Relaxed structures from a DFT study of the gas-phase reaction MoO2Br2 + Si(OCH3)(OSiH3)3 → MoO2(OSi(OSiH3)3)Br + CH3Br; second reactant: a molecular model of a methoxy group, surface modeled: silica

They can include metastable forms and fragments. Learned potentials proposed many of the starting structures.

A free molecule (1 Br, 9 H, 1 Mo, 6 O and 4 Si atoms, singlet), relaxed in ωB97X-D3(BJ):
21
pbc="F F F"
Mo 2.244 -1.538 0.542
Br 4.276 -0.606 -0.32
O 2.615 -2.666 1.702
O 1.424 -2.326 -0.681
O 1.14 -0.243 1.287
Si 0.119 0.606 0.299
O 0.882 0.66 -1.125
Si 0.719 0.158 -2.692
H 1.993 -0.469 -3.108
H 0.438 1.346 -3.533
H -0.401 -0.806 -2.795
O -0.104 2.08 0.891
Si -1.262 2.87 1.762
H -1.785 1.977 2.826
H -0.633 4.067 2.364
H -2.369 3.274 0.862
O -1.286 -0.181 0.197
Si -1.87 -1.72 0.344
H -0.992 -2.492 1.257
H -3.235 -1.628 0.912
H -1.912 -2.363 -0.989

The products' complex (2 Br, 1 C, 12 H, 1 Mo, 6 O and 4 Si atoms, singlet), relaxed in ωB97X-D3(BJ):
26
pbc="F F F"
Mo 1.931 -1.659 0.726
Br 2.929 -1.964 2.894
Br 1.378 1.306 2.237
O 2.18 -3.098 -0.063
O 2.721 -0.505 -0.183
C 1.898 2.502 0.817
H 0.984 2.87 0.34
H 2.474 3.319 1.263
H 2.504 1.924 0.112
O 0.098 -1.392 0.741
Si -0.998 -0.4 0.014
O -1.898 0.324 1.125
Si -2.189 1.769 1.854
H -1.862 1.669 3.294
H -3.631 2.077 1.691
H -1.387 2.841 1.215
O -1.907 -1.339 -0.939
Si -1.897 -2.955 -1.281
H -2.288 -3.729 -0.078
H -0.539 -3.364 -1.718
H -2.874 -3.183 -2.371
O -0.207 0.695 -0.882
Si 0.493 0.592 -2.375
H -0.488 1.011 -3.406
H 1.663 1.498 -2.399
H 0.912 -0.809 -2.63

The reactants' complex (2 Br, 1 C, 12 H, 1 Mo, 6 O and 4 Si atoms, singlet), relaxed in ωB97X-D3(BJ):
26
pbc="F F F"
Mo -0.5 -1.129 2.534
Br 1.075 0.111 3.885
Br -2.752 -0.385 2.062
O 0.207 -1.945 1.263
O -0.862 -2.326 3.618
C -0.463 2.069 1.428
H 0.297 2.797 1.115
H -1.428 2.309 0.96
H -0.569 2.098 2.519
O -0.049 0.741 1.059
Si 0.278 0.378 -0.536
O -0.885 -0.57 -1.124
Si -1.232 -2.149 -1.447
H -2.084 -2.705 -0.371
H 0.021 -2.929 -1.578
H -1.976 -2.176 -2.73
O 1.734 -0.276 -0.651
Si 2.888 -1.252 0.002
H 4.179 -0.861 -0.614
H 2.596 -2.668 -0.315
H 2.96 -1.05 1.468
O 0.244 1.781 -1.341
Si -0.711 2.39 -2.539
H -2.1 2.554 -2.037
H -0.71 1.482 -3.712
H -0.158 3.712 -2.917
